Relaxed crystal structures

GdO(NO3) (Aem2), relaxed in r2SCAN+rVV10:
{"group": "Aem2", "cell": {"a": 9.474, "b": 5.526, "c": 5.626}, "sites": [["Gd", "4c", 0.1225, 0.25, 0], ["N", "4c", 0.3508, 0.25, 0.3798], ["O", "4a", 0, 0, 0.2404], ["O", "4c", 0.4552, 0.25, 0.4978], ["O", "8d", 0.2895, 0.0548, 0.309]]}

Hg2NpO4 (P21/c), relaxed in r2SCAN+rVV10:
{"group": "P2_1/c", "cell": {"a": 7.069, "b": 5.83, "c": 5.765, "beta": 88.68}, "sites": [["Np", "2a", 0, 0, 0], ["Hg", "4e", 0.4127, 0.9701, 0.3119], ["O", "4e", 0.2807, 0.9369, -0.014], ["O", "4e", 0.0364, 0.1842, 0.2776]]}

Hg2UO4 (P-1), no spin, relaxed in r2SCAN+rVV10:
{"group": "P-1", "cell": {"a": 3.446, "b": 5.22, "c": 6.889, "alpha": 99.22, "beta": 102.54, "gamma": 101.69}, "sites": [["Hg", "2i", 0.3145, 0.345, 0.5954], ["U", "1a", 0, 0, 0], ["O", "2i", 0.0886, 0.8998, 0.2724], ["O", "2i", 0.3782, 0.7557, 0.9147]]}

Hg2UO4 (P21/c), no spin, relaxed in r2SCAN+rVV10:
{"group": "P2_1/c", "cell": {"a": 7.068, "b": 5.871, "c": 5.815, "beta": 88.39}, "sites": [["U", "2a", 0, 0, 0], ["Hg", "4e", 0.417, 0.9717, 0.3108], ["O", "4e", 0.2841, 0.9406, -0.0102], ["O", "4e", 0.0337, 0.1929, 0.2789]]}

GdO(NO3) (Cmme), relaxed in r2SCAN+rVV10:
{"group": "Cmme", "cell": {"a": 5.646, "b": 5.565, "c": 9.989}, "sites": [["Gd", "4g", 0, 0.25, 0.112], ["O", "4a", 0.25, 0, 0], ["N", "4g", 0, 0.75, 0.3426], ["O", "4g", 0, 0.75, 0.4621], ["O", "8m", 0, 0.5558, 0.2738]]}
